Relaxed point defects in TiSn7O16 (Pmmm)

Each is one defect in a periodic cell, named by the atoms that it adds and removes. Nearby atoms may have rearranged, and its site needn't be the most stable one. Unless it was free, the lattice is the bulk crystal's, which may come from another functional.

O in place of one Sn atom (O65Sn27Ti4, charge -1, atomic moments summing to 0.9 μB), loosely relaxed in r2SCAN+rVV10:
96
Lattice="-6.6795 -6.6863 6.3432 6.6795 -6.6863 6.3432 -6.6795 6.6863 6.3432" pbc="T T T"
O -0.32 -1.2 1.7
O -0.506 -0.526 2.91
O -1.918 -0.084 3.059
Sn -3.328 3.326 3.168
O 3.336 -4.652 4.746
O -3.278 -2.041 4.737
O -3.381 -4.658 4.773
Sn 0.005 -3.396 4.797
Sn -3.335 -0.016 4.82
O -3.314 2.017 4.758
O -0.017 -1.391 5.016
Sn -3.333 -3.336 6.348
O -5.355 -3.23 6.312
O -2.024 -6.688 6.371
O -1.313 -3.429 6.367
O 1.326 -3.413 6.367
O -4.7 -0.015 6.351
O -2.022 -0.006 6.356
Sn -3.341 3.344 6.355
O -5.393 3.446 6.404
O -6.679 -5.285 7.567
Sn 3.303 -6.705 7.829
O 0.031 -7.954 7.878
O 0.045 -5.414 7.859
O 3.392 -4.675 7.928
O -3.372 -4.64 7.911
Sn -6.668 -3.312 7.908
Sn 0.005 -3.329 7.933
O -3.321 -2.044 7.943
O -6.701 -1.263 7.867
O -0.002 -1.301 7.885
Sn -3.347 -0.005 7.914
O -6.694 1.243 7.87
O -3.378 2.039 7.932
Sn -3.408 -6.687 7.966
Sn -6.705 3.261 7.96
Sn -3.345 -10.015 9.516
O -1.298 -10.003 9.515
O 1.301 -9.993 9.512
O -4.639 -6.686 9.514
O -1.992 -6.664 9.521
O 2.123 -6.673 9.514
Sn 0.021 -6.637 9.516
Sn -3.344 -3.374 9.515
O -1.294 -3.396 9.528
O 1.311 -3.388 9.533
O -7.97 -3.344 9.505
O -5.387 -3.304 9.513
O -8.726 -0.009 9.524
Sn -6.695 -0.032 9.529
O -4.666 -0.013 9.504
O -2.053 0.025 9.5
Sn -0.002 -0.02 9.47
O -7.987 3.28 9.544
O -5.402 3.336 9.518
Sn 0.001 -9.992 11.101
O -3.349 -8.741 11.107
O 0.038 -7.923 11.14
Sn -3.413 -6.69 11.071
O -3.321 -4.637 11.124
Sn -6.68 -3.371 11.11
Sn 0.001 -3.286 11.126
O -10.026 -2.063 11.098
O -3.326 -2.046 11.086
O -0.017 -1.255 11.112
Sn -10.043 -0.02 11.131
Sn -3.348 -0.008 11.08
O 0.044 -5.372 11.199
O -6.712 -1.293 11.177
O -6.69 1.242 11.165
O -6.695 -5.364 11.343
Ti -6.662 -6.662 12.557
O -4.709 -0.02 12.64
O -2.018 -0.014 12.645
Ti -0.008 -13.185 12.659
Sn -3.33 -10.036 12.682
O -1.31 -9.933 12.661
O -4.662 -6.695 12.705
O -1.997 -6.694 12.657
Ti -0.039 -6.695 12.666
O -7.998 -3.295 12.695
O -5.364 -3.287 12.696
Sn -3.342 -3.336 12.685
O -1.299 -3.289 12.724
O -11.398 -0.08 12.691
Ti -6.731 -0.041 12.705
Sn -3.34 -6.699 14.249
O -6.677 -5.406 14.234
O -3.34 -8.744 14.278
O -3.319 -4.651 14.265
Sn -6.685 -3.368 14.258
O -9.997 -2.049 14.274
O -3.328 -2.045 14.284
O -4.63 -6.681 15.859
Sn -3.349 -3.373 15.861
O -6.676 -5.372 17.454

O in place of one Sn atom (O65Sn27Ti4, charge -3, atomic moments summing to 0.9 μB), loosely relaxed in r2SCAN+rVV10:
96
Lattice="-6.6795 -6.6863 6.3432 6.6795 -6.6863 6.3432 -6.6795 6.6863 6.3432" pbc="T T T"
O -1.774 -0.557 2.754
Sn -3.319 3.324 3.182
O -1.792 0.54 3.578
O 3.355 -4.653 4.743
O -3.335 -4.632 4.747
O -3.274 -2.017 4.742
Sn 0.008 -3.327 4.771
O -3.375 2.052 4.79
Sn -3.367 0.011 4.872
O -0.021 -1.357 5.023
Ti -0.046 -6.685 6.348
Sn 3.355 -3.365 6.343
O -5.344 -3.258 6.323
Sn -3.325 -3.332 6.338
O -5.35 3.262 6.329
O -1.997 -6.683 6.373
O -1.307 -3.435 6.36
O 1.336 -3.434 6.359
O -4.709 -0.019 6.394
O -2.03 0.008 6.397
Ti -6.669 -6.684 6.49
O -6.645 5.313 7.64
O -6.695 -5.337 7.66
Sn 3.316 -6.708 7.812
O 0.047 -7.96 7.864
O 0.051 -5.419 7.869
O 3.403 -4.68 7.939
O -3.347 -4.634 7.907
Sn -6.67 -3.366 7.911
Sn 0.012 -3.319 7.918
O -3.32 -2.043 7.939
O -6.699 -1.28 7.867
O 0.013 -1.293 7.912
Sn -3.331 0.001 7.938
O -6.69 1.263 7.862
O -3.334 2.044 7.948
Sn -6.668 3.345 7.908
Sn -3.423 -6.682 7.963
Sn -3.338 -10.01 9.52
O -1.289 -9.977 9.514
O 1.323 -9.976 9.518
O -4.638 -6.693 9.512
O -1.989 -6.689 9.513
Sn 0.027 -6.692 9.513
O 2.139 -6.693 9.512
Sn -3.337 -3.372 9.506
O -1.29 -3.409 9.512
O 1.323 -3.403 9.507
O -7.966 -3.296 9.522
O -5.379 -3.291 9.509
O -8.713 -0.002 9.513
Sn -6.685 -0.004 9.513
O -4.656 -0.007 9.512
O -2.046 -0.003 9.513
Sn -10 3.349 9.5
O -7.968 3.281 9.504
O -5.379 3.288 9.516
Sn 0.013 -10.063 11.107
O -3.342 -8.748 11.118
Sn -3.425 -6.7 11.063
O -3.343 -4.65 11.097
Sn -6.666 -3.353 11.117
Sn 0.016 -3.321 11.106
O -3.328 -2.053 11.078
O -10.007 -2.042 11.098
O 0.015 -1.297 11.106
Sn -10.02 0.004 11.123
Sn -3.331 -0.01 11.088
O 0.048 -7.963 11.157
O 0.052 -5.422 11.16
O -6.692 -1.271 11.164
O -6.694 1.272 11.159
O -6.635 -5.32 11.387
Ti -6.67 -6.694 12.535
O -4.708 0.004 12.633
O -2.03 -0.013 12.628
O -1.307 -9.951 12.665
O -4.647 -6.706 12.707
O -1.997 -6.695 12.653
Ti -0.047 -6.695 12.677
Sn -3.331 -3.366 12.666
O -1.31 -3.433 12.664
Sn -10.011 -3.33 12.702
O -7.99 -3.267 12.705
O -5.349 -3.265 12.697
O -11.326 0.005 12.662
Sn -3.341 -6.701 14.246
O -3.372 -2.063 14.237
O -3.33 -8.752 14.279
O -6.662 -5.399 14.264
O -3.333 -4.655 14.269
Sn -6.663 -3.375 14.262
O -10.018 -2.045 14.272
Sn -6.665 -6.692 15.856
O -4.604 -6.693 15.856
O -6.663 -5.403 17.457

Ti in place of one O atom (O63Sn28Ti5, charge +2, atomic moments summing to 1.8 μB), loosely relaxed in r2SCAN+rVV10:
96
Lattice="-6.6795 -6.6863 6.3432 6.6795 -6.6863 6.3432 -6.6795 6.6863 6.3432" pbc="T T T"
O -0.076 -1.326 1.606
O -2.005 0.126 3.135
O 1.282 -3.328 3.171
O -3.221 -1.978 4.629
O 3.281 -4.658 4.781
Sn -0.008 -3.33 4.764
O -0.031 -1.262 4.808
Sn -3.303 0.058 4.757
O -3.389 2.063 4.77
O -3.591 -4.681 4.875
O -1.973 -6.675 6.343
Ti -5.145 -4.861 6.342
O -1.33 -3.357 6.343
O 1.276 -3.284 6.343
Sn 3.294 -3.324 6.343
Sn -3.29 -3.001 6.344
O -4.641 -0.112 6.343
Ti -6.68 0.016 6.343
O -1.985 -0.012 6.343
O -5.395 3.455 6.343
O -6.515 -5.494 7.718
O 0.032 -5.399 7.839
O -3.591 -4.68 7.811
O -6.628 1.278 7.843
O -0.038 -7.943 7.881
Sn -3.251 -6.747 7.943
Sn 3.304 -6.693 7.937
O 3.28 -4.658 7.905
Sn -0.007 -3.33 7.923
Sn -6.696 -3.23 7.905
O -0.032 -1.262 7.878
O -6.698 -1.207 7.873
Sn -3.303 0.058 7.929
O -3.39 2.063 7.916
Sn -6.699 3.293 7.936
O -3.22 -1.978 8.058
O 1.284 -9.998 9.488
O -4.621 -6.7 9.504
O 2.041 -6.68 9.535
Sn -6.651 -6.648 9.526
O -2.012 -6.599 9.539
Sn 0.02 -6.637 9.5
O -1.33 -3.48 9.489
O -7.969 -3.405 9.483
Sn -3.371 -3.393 9.527
Sn 3.333 -3.37 9.494
O -5.395 -3.312 9.542
O 1.282 -3.328 9.516
Sn -6.659 0.049 9.53
O -4.639 0.006 9.495
O -8.692 0.087 9.491
O -8.01 3.207 9.54
Sn -3.347 3.316 9.535
O -2.005 0.128 9.551
Sn -0.018 -9.917 11.124
O -3.328 -8.721 11.084
Sn -3.343 -6.689 11.128
O -3.369 -4.654 11.124
Sn -0.02 -3.392 11.094
Sn -6.697 -3.332 11.116
O -9.96 -2.062 11.072
O -3.298 -2.037 11.081
O -6.717 -1.257 11.149
O -0.075 -1.324 11.082
Sn -9.93 -0.061 11.087
Sn -3.375 -0.006 11.092
O -0.018 -7.893 11.157
O -6.654 -5.402 11.174
O 0.052 -5.408 11.187
O -6.647 1.287 11.19
O -1.37 -10.015 12.686
Ti -6.662 -6.694 12.687
O -4.688 -6.726 12.686
O -1.981 -6.673 12.686
O -8.006 -3.356 12.686
Sn -10.039 -3.318 12.686
O -5.385 -3.286 12.686
Sn -3.359 -3.314 12.686
O -1.312 -3.285 12.687
Ti -0.197 -0.356 12.688
O -11.328 -0.108 12.686
O -4.678 -0.058 12.686
Ti -6.651 -0.008 12.687
O -2.016 -0.028 12.687
Sn -3.343 -6.689 14.245
O -6.654 -5.402 14.198
O -3.37 -4.654 14.249
O -3.329 -8.721 14.288
Sn -6.697 -3.332 14.256
O -9.962 -2.061 14.301
O -3.3 -2.037 14.292
Sn -6.65 -6.648 15.848
Sn -3.372 -3.393 15.846
O -4.62 -6.701 15.868
O -7.969 -3.404 15.889
O -6.515 -5.491 17.652

Ti in place of one O atom (O63Sn28Ti5, charge +4), loosely relaxed in r2SCAN+rVV10:
96
Lattice="-6.6795 -6.6863 6.3432 6.6795 -6.6863 6.3432 -6.6795 6.6863 6.3432" pbc="T T T"
O -0.057 -1.327 1.675
O -2.007 0.083 3.151
O -3.374 -2.025 4.714
O 3.32 -4.648 4.786
Sn 0.047 -3.337 4.763
O -0.002 -1.273 4.825
Sn -3.307 0.043 4.775
O -3.381 2.057 4.77
O -3.677 -4.666 4.952
O -1.978 -6.624 6.344
Ti -5.309 -5.141 6.344
O -1.261 -3.388 6.343
O 1.321 -3.283 6.343
Sn -3.2 -3.152 6.343
O -1.985 -0.057 6.343
Ti -6.662 0.048 6.343
O -4.669 -0.031 6.343
Sn -3.364 3.356 6.343
O -5.413 3.476 6.343
O -6.512 -5.476 7.699
O -3.679 -4.666 7.733
O 0.054 -5.401 7.839
O -6.679 1.293 7.839
O -0.039 -7.942 7.885
O 3.32 -4.648 7.901
Sn 0.047 -3.337 7.923
Sn -6.723 -3.181 7.935
O -0.004 -1.273 7.861
O -6.674 -1.193 7.874
Sn -3.307 0.043 7.911
O -3.382 2.057 7.916
Sn -3.208 -6.755 7.959
Sn 3.282 -6.671 7.953
O -3.371 -2.025 7.973
Sn -6.7 3.287 7.958
O -4.609 -6.65 9.492
O -2 -6.561 9.544
Sn 0.027 -6.629 9.496
O -7.97 -3.412 9.495
O -5.409 -3.36 9.514
Sn -3.381 -3.375 9.523
O -1.338 -3.445 9.451
Sn 3.341 -3.372 9.501
O 1.297 -3.338 9.523
O -4.64 0.02 9.476
O -8.679 0.125 9.486
Sn -6.653 0.057 9.534
O -2.007 0.086 9.536
O -5.382 3.348 9.506
Sn -3.339 3.314 9.529
Sn -6.647 -6.655 9.573
O 2.04 -6.666 9.554
O -8.017 3.243 9.578
O -0.059 -1.327 11.01
Sn -0.042 -9.868 11.095
O -3.291 -8.712 11.077
Sn -3.332 -6.671 11.132
O -3.309 -4.623 11.133
Sn -0.021 -3.4 11.071
Sn -6.7 -3.331 11.124
O -9.961 -2.06 11.075
O -3.339 -2.015 11.064
O -6.719 -1.256 11.144
Sn -9.888 -0.068 11.071
Sn -3.398 0.015 11.076
O 0.008 -7.88 11.157
O -6.659 -5.399 11.185
O 0.002 -5.394 11.191
O -6.624 1.286 11.19
Sn -3.349 -9.991 12.686
O -1.31 -10.041 12.686
Ti -6.648 -6.702 12.686
O -4.68 -6.706 12.686
O -1.973 -6.678 12.686
O -8.007 -3.346 12.687
O -5.383 -3.288 12.686
Sn -3.361 -3.274 12.686
O -1.279 -3 12.687
Ti -0.34 -0.619 12.686
O -11.316 -0.183 12.686
O -4.678 -0.05 12.686
Ti -6.629 -0.008 12.686
O -2.034 -0.031 12.686
Sn -3.332 -6.671 14.241
O -6.659 -5.399 14.187
O -3.309 -4.623 14.24
Sn -6.699 -3.331 14.248
O -3.291 -8.712 14.296
O -9.962 -2.06 14.298
O -3.341 -2.015 14.309
Sn -6.647 -6.655 15.8
O -4.609 -6.651 15.88
O -7.969 -3.412 15.878
O -5.409 -3.362 15.859
Sn -3.381 -3.375 15.851
O -6.511 -5.478 17.676

Ti in place of one O atom (O63Sn28Ti5, charge +6), loosely relaxed in r2SCAN+rVV10:
96
Lattice="-6.6795 -6.6863 6.3432 6.6795 -6.6863 6.3432 -6.6795 6.6863 6.3432" pbc="T T T"
O 0.105 -1.182 1.456
Sn -3.188 3.1 3.061
Sn 3.321 -3.352 3.199
O 1.28 -3.336 3.208
O -2.024 0.086 3.153
O -3.373 -4.761 4.801
O 3.31 -4.676 4.769
Sn -0.068 -3.308 4.756
O -3.296 -2.083 4.752
O -0.051 -1.249 4.815
Sn -3.289 -0.038 4.793
O -3.321 2.092 4.771
O -5.36 3.641 6.096
O -5.375 -3.348 6.319
O 1.273 -3.341 6.312
Sn 3.314 -3.335 6.317
O -4.657 -0.027 6.314
O 4.589 -6.677 6.385
Ti 6.364 -6.52 6.429
O -1.342 -3.391 6.356
Sn -3.363 -3.342 6.358
Ti -6.661 -0.048 6.374
O -1.978 0.041 6.356
Ti 0.157 -6.695 6.524
O -1.914 -6.672 6.68
O 3.239 -4.739 7.834
O -6.613 -1.254 7.849
O -6.544 1.358 7.789
O 0.076 -7.929 7.937
O -6.624 -5.38 7.861
O 0.139 -5.36 7.941
O -3.48 -4.693 7.931
Sn -6.62 -3.294 7.911
Sn -0.013 -3.268 7.88
O -3.325 -2.058 7.945
O -0.03 -1.217 7.903
Sn -3.351 -0.014 7.879
O -3.437 2.047 7.942
Sn -6.614 3.424 7.931
Sn 3.267 -6.759 7.976
Sn -3.251 -6.684 8.14
O -8.611 -0.015 9.278
Sn -6.565 0.072 9.418
Sn -6.659 -6.652 9.54
O -1.303 -3.39 9.459
O -7.924 -3.326 9.5
Sn -3.383 -3.338 9.529
O -4.615 -0.041 9.509
O -2.086 0.049 9.503
O -7.994 3.349 9.474
O 1.273 -10.07 9.562
O -4.63 -6.666 9.604
O -1.965 -6.664 9.644
Sn 0.048 -6.681 9.587
O 2.058 -6.656 9.586
O -5.399 -3.26 9.558
O 1.357 -3.119 9.639
Sn -0.038 -9.997 11.127
O -3.298 -8.723 11.103
O -3.246 -4.631 11.131
Sn -6.703 -3.278 11.134
O -3.238 -2.042 11.129
Sn -3.365 -0.014 11.086
O -6.99 1.262 11.135
O -0.004 -7.954 11.2
Sn -3.314 -6.687 11.203
O -6.667 -5.366 11.183
O 0.055 -5.434 11.201
Sn -0.338 -3.522 11.178
O -6.902 -1.152 11.165
O -0.049 -1.24 11.185
Sn -8.98 0.255 11.151
O -9.912 -1.754 11.257
Ti -6.687 -6.675 12.631
O -1.319 -10.09 12.728
O -4.703 -6.746 12.701
O -1.976 -6.693 12.748
Sn -9.985 -3.368 12.741
Sn -3.409 -3.364 12.728
O -7.993 -3.258 12.723
O -5.404 -3.201 12.676
O -4.69 -0.05 12.658
O -1.367 -3.296 12.83
O -6.637 -5.337 14.128
Sn -3.397 -6.735 14.248
O -3.38 -8.796 14.337
O -3.477 -4.699 14.305
Sn -6.658 -3.31 14.286
O -3.397 -2.065 14.304
O -10.147 -1.997 14.276
Sn -6.809 -6.459 15.758
O -7.992 -3.389 15.85
O -4.733 -6.867 15.942
Sn -3.364 -3.388 15.875
Ti -4.987 -8.317 17.042
O -6.667 -5.443 17.554

Ti in place of one O atom (O63Sn28Ti5, charge +3, atomic moments summing to 0.9 μB), loosely relaxed in r2SCAN+rVV10:
96
Lattice="-6.6795 -6.6863 6.3432 6.6795 -6.6863 6.3432 -6.6795 6.6863 6.3432" pbc="T T T"
O -0.045 -1.355 1.672
O -2.023 0.064 3.157
Sn -3.315 3.315 3.155
O -3.374 -2.02 4.717
O 3.331 -4.652 4.784
Sn 0.074 -3.33 4.759
O 0.007 -1.27 4.82
Sn -3.32 0.043 4.774
O -3.351 2.058 4.77
O -3.665 -4.643 4.952
O -1.985 -6.629 6.343
Ti -5.363 -5.023 6.344
O -1.231 -3.376 6.343
O 1.343 -3.289 6.344
Sn -3.162 -3.144 6.344
O -1.993 -0.066 6.343
O -4.679 -0.025 6.343
O -5.402 3.444 6.343
Sn -3.362 3.361 6.343
O -6.581 -5.568 7.684
O -3.665 -4.643 7.735
O 0.05 -5.394 7.836
O -6.694 1.294 7.843
O -0.038 -7.939 7.878
Sn -3.261 -6.743 7.937
Sn 3.282 -6.677 7.949
O 3.332 -4.652 7.903
Sn 0.073 -3.331 7.927
Sn -6.654 -3.176 7.926
O 0.004 -1.271 7.866
O -6.692 -1.176 7.884
Sn -3.32 0.043 7.912
O -3.351 2.058 7.916
O -3.37 -2.02 7.97
Sn -6.697 3.286 7.955
O -1.327 -3.446 9.442
Sn -6.663 -6.659 9.546
O 2.028 -6.663 9.549
O -4.623 -6.634 9.498
O -2.022 -6.567 9.519
Sn 0.008 -6.621 9.488
O -7.945 -3.393 9.478
Sn -3.365 -3.376 9.523
O 1.315 -3.363 9.529
O -4.652 0.023 9.48
O -8.702 0.121 9.512
Sn -6.671 0.068 9.541
O -2.023 0.066 9.529
O -5.364 3.326 9.501
Sn -3.314 3.315 9.531
O -5.383 -3.348 9.56
O -8.005 3.245 9.587
O -0.048 -1.36 11.01
Sn 0.029 -9.863 11.106
O -3.312 -8.709 11.074
O -0.01 -7.862 11.147
Sn -3.338 -6.672 11.125
O -3.291 -4.628 11.132
Sn -0.018 -3.403 11.074
Sn -6.697 -3.331 11.122
O -9.965 -2.057 11.074
O -3.332 -2.021 11.065
Sn -9.941 -0.057 11.093
Sn -3.398 0.009 11.08
O -6.679 -5.405 11.179
O -0.013 -5.394 11.186
O -6.717 -1.252 11.152
O -6.628 1.294 11.193
Sn -3.322 -9.994 12.686
O -1.304 -10.007 12.687
Ti -6.654 -6.692 12.686
O -4.683 -6.69 12.686
O -1.986 -6.686 12.687
Ti -0.006 -6.648 12.687
O -8.004 -3.338 12.687
O -5.38 -3.304 12.686
Sn -3.354 -3.28 12.687
O -1.283 -3.052 12.687
Ti -0.304 -0.572 12.682
O -11.334 -0.138 12.687
O -2.048 -0.076 12.686
Ti -6.647 -0.01 12.686
O -4.684 -0.043 12.686
Sn -3.338 -6.672 14.248
O -6.68 -5.405 14.193
O -3.291 -4.628 14.241
O -3.313 -8.709 14.299
Sn -6.697 -3.332 14.251
O -9.965 -2.057 14.299
O -3.332 -2.021 14.307
Sn -6.663 -6.66 15.825
O -5.382 -3.35 15.812
O -4.623 -6.635 15.874
O -7.943 -3.394 15.896
Sn -3.365 -3.375 15.85
O -6.584 -5.581 17.692

Ti in place of one O atom (O63Sn28Ti5, charge +1, atomic moments summing to 0.9 μB), loosely relaxed in r2SCAN+rVV10:
96
Lattice="-6.6795 -6.6863 6.3432 6.6795 -6.6863 6.3432 -6.6795 6.6863 6.3432" pbc="T T T"
O -0.076 -1.325 1.577
O -1.991 0.188 3.108
Sn 3.319 -3.365 3.202
O 1.265 -3.317 3.186
O -3.068 -1.925 4.541
Sn -3.277 0.077 4.739
O -3.596 -4.729 4.805
O 3.231 -4.665 4.777
Sn -0.067 -3.327 4.767
O -0.046 -1.253 4.808
O -3.405 2.071 4.769
Ti -4.998 -4.764 6.343
O -1.39 -3.332 6.342
O 1.227 -3.282 6.344
Sn 3.235 -3.339 6.344
Sn -3.375 -2.785 6.344
O -4.594 -0.206 6.343
Ti -6.677 -0.014 6.343
O -1.975 0.028 6.343
O -5.383 3.442 6.343
O -6.496 -5.488 7.728
O 0.015 -5.405 7.838
O -6.588 1.269 7.839
O -0.035 -7.946 7.886
Sn 3.311 -6.7 7.927
O -3.594 -4.729 7.881
O 3.232 -4.665 7.91
Sn -6.723 -3.273 7.867
Sn -0.069 -3.328 7.919
O -0.047 -1.254 7.878
O -6.7 -1.223 7.86
Sn -3.277 0.077 7.948
O -3.404 2.072 7.918
Sn -6.691 3.295 7.93
Sn -3.25 -6.749 7.953
O -3.064 -1.925 8.147
O 1.281 -9.972 9.5
Sn -6.643 -6.655 9.511
O -4.623 -6.75 9.518
O 2.048 -6.688 9.53
Sn 0.027 -6.645 9.507
O -1.332 -3.528 9.518
O -7.981 -3.401 9.475
Sn -3.374 -3.401 9.518
Sn 3.316 -3.365 9.485
O -5.4 -3.287 9.525
O 1.263 -3.318 9.5
Sn -6.653 0.04 9.522
O -4.632 -0.003 9.499
O -8.684 0.057 9.478
O -8.011 3.162 9.512
O -2.004 -6.63 9.553
O -1.992 0.189 9.578
O -3.353 -8.724 11.095
Sn -3.342 -6.695 11.129
O -3.397 -4.663 11.122
Sn -0.012 -3.394 11.1
Sn -6.694 -3.331 11.104
O -9.969 -2.064 11.071
O -3.287 -2.046 11.088
O -6.713 -1.26 11.143
O -0.079 -1.329 11.107
Sn -9.931 -0.063 11.077
Sn -3.37 -0.014 11.102
Sn -0.035 -9.956 11.165
O -0.021 -7.906 11.169
O -6.644 -5.398 11.163
O 0.094 -5.418 11.191
O -6.662 1.281 11.191
O -1.448 -10.037 12.687
Ti -6.654 -6.695 12.686
O -4.689 -6.728 12.687
O -1.981 -6.669 12.687
O -8.001 -3.359 12.686
O -1.313 -3.358 12.687
Sn -10.032 -3.311 12.687
O -5.387 -3.286 12.686
Sn -3.356 -3.328 12.686
Ti -0.161 -0.26 12.682
O -11.315 -0.069 12.687
O -4.683 -0.066 12.686
O -8.651 -0.019 12.686
Ti -6.662 -0.002 12.686
O -2.012 -0.004 12.686
Sn -3.342 -6.695 14.245
O -6.646 -5.399 14.208
O -3.353 -8.724 14.279
O -3.396 -4.663 14.251
Sn -6.695 -3.331 14.269
O -9.966 -2.064 14.303
O -3.286 -2.046 14.284
O -4.624 -6.751 15.854
Sn -6.644 -6.656 15.859
O -7.978 -3.401 15.902
Sn -3.373 -3.401 15.855
O -6.496 -5.497 17.645

Ti in place of one O atom (O63Sn28Ti5, charge +5, atomic moments summing to 0.6 μB), loosely relaxed in r2SCAN+rVV10:
96
Lattice="-6.6795 -6.6863 6.3432 6.6795 -6.6863 6.3432 -6.6795 6.6863 6.3432" pbc="T T T"
O 0.071 -1.206 1.49
Sn -3.211 3.17 3.1
O 1.28 -3.365 3.215
Sn 3.329 -3.359 3.202
O -2.039 0.071 3.159
O -3.35 -4.71 4.791
O 3.331 -4.675 4.776
Sn -0.066 -3.317 4.764
O -3.299 -2.068 4.757
O -0.052 -1.257 4.828
Sn -3.316 -0.027 4.785
O -3.33 2.077 4.771
O -5.351 3.628 6.133
O -5.374 -3.334 6.319
O 1.28 -3.343 6.319
Sn 3.322 -3.339 6.327
O -4.675 -0.023 6.317
O 4.614 -6.671 6.395
Ti 6.42 -6.548 6.438
O -1.328 -3.366 6.373
Sn -3.356 -3.327 6.365
Ti -6.674 -0.047 6.369
O -1.99 0.038 6.353
Sn -3.291 3.295 6.399
Ti 0.147 -6.686 6.511
O -1.871 -6.69 6.674
O -6.561 1.345 7.796
O 0.103 -7.937 7.921
O -6.621 -5.384 7.868
O 0.152 -5.351 7.937
O -3.456 -4.665 7.928
O 3.241 -4.707 7.876
Sn -6.62 -3.302 7.915
Sn 0.009 -3.259 7.904
O -6.624 -1.257 7.85
O -0.011 -1.209 7.905
Sn -3.358 -0.018 7.885
O -3.428 2.026 7.946
Sn -6.614 3.412 7.929
Sn -3.393 -6.701 8.008
Sn 3.261 -6.738 7.974
O -3.334 -2.045 7.951
O -8.621 -0.011 9.298
Sn -6.573 0.058 9.433
Sn -6.684 -6.661 9.547
O -2.037 -6.682 9.536
O -1.296 -3.381 9.463
O -7.928 -3.339 9.498
Sn -3.371 -3.349 9.525
O -4.615 -0.025 9.524
O -2.083 0.038 9.501
O -7.988 3.358 9.478
O 1.283 -10.065 9.561
O -4.665 -6.674 9.593
Sn -0.01 -6.686 9.563
O 2.025 -6.667 9.577
O -5.391 -3.27 9.554
O 1.351 -3.054 9.708
Sn -0.036 -10.002 11.125
O -3.302 -8.731 11.106
O -3.247 -4.639 11.124
Sn -6.695 -3.277 11.128
O -3.244 -2.046 11.122
Sn -3.343 -0.017 11.097
O -6.998 1.257 11.141
O -0.032 -7.955 11.185
Sn -3.315 -6.693 11.15
O -6.683 -5.368 11.185
O 0.018 -5.44 11.186
Sn -0.289 -3.504 11.166
O -9.838 -1.857 11.186
O -0.089 -1.251 11.18
O -6.86 -1.169 11.158
Sn -9.043 0.253 11.172
Ti -6.686 -6.674 12.633
O -1.315 -10.078 12.732
O -4.699 -6.728 12.682
O -1.988 -6.696 12.724
Sn -3.391 -3.365 12.719
O -7.977 -3.279 12.723
O -5.39 -3.231 12.671
O -4.68 -0.028 12.654
O -1.353 -3.314 12.811
O -6.63 -5.342 14.142
Sn -3.393 -6.724 14.236
O -3.391 -8.776 14.324
O -3.462 -4.691 14.306
Sn -6.645 -3.31 14.283
O -10.12 -2.053 14.283
O -3.392 -2.055 14.291
Sn -6.804 -6.47 15.773
O -7.981 -3.397 15.846
Sn -3.355 -3.362 15.867
O -4.706 -6.849 15.971
Ti -4.955 -8.211 17.171
O -6.674 -5.433 17.549

Sn in place of one O atom (O63Sn29Ti4, charge +2), loosely relaxed in r2SCAN+rVV10:
96
Lattice="-6.6795 -6.6863 6.3432 6.6795 -6.6863 6.3432 -6.6795 6.6863 6.3432" pbc="T T T"
O 0.088 -1.381 1.746
O -2.05 -0.027 3.174
Sn -3.3 3.291 3.156
O -3.355 -2.067 4.745
O -3.388 -4.682 4.784
O 3.513 -4.705 4.809
Sn 0.018 -3.353 4.775
O 0.024 -1.29 4.844
Sn -3.319 -0.024 4.783
O -3.351 2.024 4.774
O -5.38 -3.376 6.34
O -1.298 -3.358 6.338
O 1.333 -3.38 6.339
Sn -3.326 -3.343 6.338
Ti -6.668 0.043 6.339
O -4.673 -0.024 6.339
O -1.977 -0.027 6.339
Ti 0.014 -0.018 6.339
O -5.365 3.662 6.339
O 0.013 -5.418 7.84
O 0.022 -1.29 7.835
O -6.632 1.286 7.837
O 0.032 -7.948 7.867
Sn -3.238 -6.71 7.937
O -3.385 -4.679 7.895
O 3.509 -4.704 7.871
Sn 0.018 -3.353 7.901
O -3.356 -2.068 7.933
O -6.671 -1.21 7.861
Sn -3.319 -0.025 7.896
O -3.352 2.021 7.904
Sn 3.254 -6.754 7.956
O -6.794 -5.259 8.043
Sn -6.595 -3.197 7.989
Sn -6.679 3.296 7.969
O -1.266 -9.933 9.481
O -4.624 -6.656 9.512
O -2.007 -6.673 9.537
O 2.023 -6.675 9.548
Sn 0.009 -6.646 9.494
O 1.341 -3.47 9.465
Sn -3.31 -3.391 9.509
O -1.286 -3.431 9.469
O -7.947 -3.247 9.542
O -8.682 0.014 9.478
Sn -6.667 0.039 9.526
O -4.655 0.012 9.474
O -2.05 -0.026 9.507
Sn -9.989 3.295 9.515
Sn -3.298 3.29 9.522
Sn -6.681 -6.679 9.567
O -5.337 -3.311 9.557
O -5.338 3.217 9.556
O -7.965 3.255 9.551
O 0.087 -1.382 10.931
Sn 0.086 -9.881 11.033
O -3.296 -8.749 11.093
Sn -3.339 -6.697 11.121
O -3.293 -4.667 11.108
Sn -0.001 -3.39 11.053
Sn -6.651 -3.338 11.125
O -10.012 -2.063 11.079
O -3.306 -2.076 11.079
Sn -3.427 -0.069 11.067
Sn -9.91 -0.023 11.076
O 0.009 -7.894 11.159
O -6.674 -5.405 11.184
O 0.047 -5.4 11.184
O -6.645 -1.263 11.154
O -6.664 1.268 11.179
Ti -0.91 -12.194 12.678
O -1.232 -10.136 12.682
Sn -3.346 -10.004 12.684
O -4.674 -6.714 12.682
O -1.973 -6.707 12.682
Sn -9.973 -3.36 12.683
Sn -3.298 -3.357 12.681
O -7.962 -3.322 12.682
O -5.334 -3.332 12.683
O -1.254 -3.322 12.683
Sn -12.398 -0.648 12.683
O -2.103 -0.175 12.683
O -8.625 -0.022 12.678
Ti -6.654 -0.024 12.681
O -4.688 -0.021 12.683
Sn -3.34 -6.696 14.243
O -6.674 -5.406 14.181
Sn -6.652 -3.338 14.24
O -3.297 -8.747 14.272
O -3.295 -4.665 14.256
O -10.009 -2.066 14.288
O -3.307 -2.077 14.285
Sn -6.68 -6.678 15.8
O -5.336 -3.309 15.807
O -4.622 -6.656 15.853
O -6.793 -5.256 17.319
